Relaxed crystal structures

Y4Fe4Co12B3C (P-6m2), relaxed in r2SCAN:
{"group": "P-6m2", "cell": {"a": 5.065, "c": 13.484}, "sites": [["Y", "1a", 0, 0, 0], ["Y", "1b", 0, 0, 0.5], ["Y", "2g", 0, 0, 0.2524], ["Fe", "2h", "1/3", "2/3", 0.2533], ["Fe", "2i", "2/3", "1/3", 0.2515], ["Co", "6n", 0.4999, 0.5001, 0.1075], ["Co", "6n", 0.5021, 0.4979, 0.3979], ["B", "1c", "1/3", "2/3", 0], ["B", "1d", "1/3", "2/3", 0.5], ["B", "1e", "2/3", "1/3", 0], ["C", "1f", "2/3", "1/3", 0.5]]}

CaCoC (P42/mmc), relaxed in r2SCAN:
{"group": "P4_2/mmc", "cell": {"a": 3.655, "c": 7.32}, "sites": [["Ca", "2e", 0, 0, 0.25], ["Co", "2b", 0.5, 0.5, 0], ["C", "2c", 0, 0.5, 0]]}

La2Co6Ni11C3 (R-3m), relaxed in r2SCAN:
{"group": "R-3m", "cell": {"a": 8.659, "c": 12.184}, "sites": [["La", "6c", 0, 0, 0.3434], ["Ni", "6c", 0, 0, 0.0959], ["Ni", "9d", 0.5, 0, 0.5], ["Co", "18f", 0.28, 0, 0], ["Ni", "18h", 0.508, 0.492, 0.1522], ["C", "9e", 0.5, 0, 0]]}

Ti8Co16Ga7C2 (I4/mmm), relaxed in r2SCAN:
{"group": "I4/mmm", "cell": {"a": 8.168, "c": 11.644}, "sites": [["Ti", "4e", 0, 0, 0.2553], ["Ti", "8h", 0.252, 0.252, 0], ["Ti", "4d", 0, 0.5, 0.25], ["Ga", "2b", 0, 0, 0.5], ["Ga", "4c", 0, 0.5, 0], ["Ga", "8f", 0.25, 0.25, 0.25], ["Co", "16n", 0, 0.2395, 0.121], ["Co", "16n", 0, 0.2522, 0.3746], ["C", "4e", 0, 0, 0.0616]]}

Ti8Co16Ga3Ge4C2 (I4/mmm), relaxed in r2SCAN:
{"group": "I4/mmm", "cell": {"a": 8.174, "c": 11.668}, "sites": [["Ti", "4e", 0, 0, 0.2544], ["Ti", "8h", 0.2524, 0.2524, 0], ["Ti", "4d", 0, 0.5, 0.25], ["Ga", "2b", 0, 0, 0.5], ["Ga", "4c", 0, 0.5, 0], ["Ge", "8f", 0.25, 0.25, 0.25], ["Co", "16n", 0, 0.2394, 0.1216], ["Co", "16n", 0, 0.2521, 0.3731], ["C", "4e", 0, 0, 0.0614]]}

Ti8Co16Ga3Ge4C2 (R-3m), relaxed in r2SCAN:
{"group": "R-3m", "cell": {"a": 8.181, "c": 20.242}, "sites": [["Ti", "6c", 0, 0, 0.2524], ["Ti", "18h", 0.4975, 0.5025, 0.2502], ["Ga", "9e", 0.5, 0, 0], ["Ge", "3b", 0, 0, 0.5], ["Ge", "9d", 0.5, 0, 0.5], ["Co", "6c", 0, 0, 0.1246], ["Co", "6c", 0, 0, 0.3758], ["Co", "18h", 0.5014, 0.4986, 0.1258], ["Co", "18h", 0.5062, 0.4938, 0.3751], ["C", "6c", 0, 0, 0.0338]]}

Ti8Co16Ga3Ge4C2 (Fmmm), relaxed in r2SCAN:
{"group": "Fmmm", "cell": {"a": 11.55, "b": 11.556, "c": 11.673}, "sites": [["Ti", "8i", 0, 0, 0.2545], ["Ti", "8g", 0.252, 0, 0], ["Ti", "8h", 0, 0.2525, 0], ["Ti", "8f", 0.25, 0.25, 0.25], ["Ga", "4b", 0, 0, 0.5], ["Ga", "8c", 0, 0.25, 0.25], ["Ge", "8d", 0.25, 0, 0.25], ["Ge", "8e", 0.25, 0.25, 0], ["Co", "32p", 0.1206, 0.1198, 0.1208], ["Co", "32p", 0.1274, 0.1261, 0.3745], ["C", "8i", 0, 0, 0.0614]]}
